Relaxed surfaces of ON3Y4 (Pm-3m)

Miller indices refer to the conventional cell with roughly a = 4.9 Å. A slab's termination, or an adsorbate's site, needn't be the most stable one. Unless it was free, the lattice is the bulk crystal's, which may come from another functional.

A (100) slab (9 N, 3 O and 12 Y atoms), relaxed in r2SCAN with the first 8 atoms held:
24
Lattice="4.8643 0 0 0 4.8643 0 0 0 27.4607" pbc="T T F"
O 0 0 12.514
Y 2.432 0 12.514
Y 0 2.432 12.514
N 2.432 2.432 12.514
Y 0 0 14.946
N 2.432 0 14.946
N 0 2.432 14.946
Y 2.432 2.432 14.946
O 0 0 7.738
Y 2.432 0 7.738
Y 0 2.432 7.738
N 2.432 2.432 7.663
N 2.432 0 10.015
N 0 2.432 10.015
Y 0 0 10.112
Y 2.432 2.432 10.104
O 0 0 17.429
Y 2.432 0 17.365
Y 0 2.432 17.365
N 2.432 2.432 17.428
N 2.432 0 19.725
N 0 2.432 19.725
Y 2.432 2.432 19.748
Y 0 0 19.801
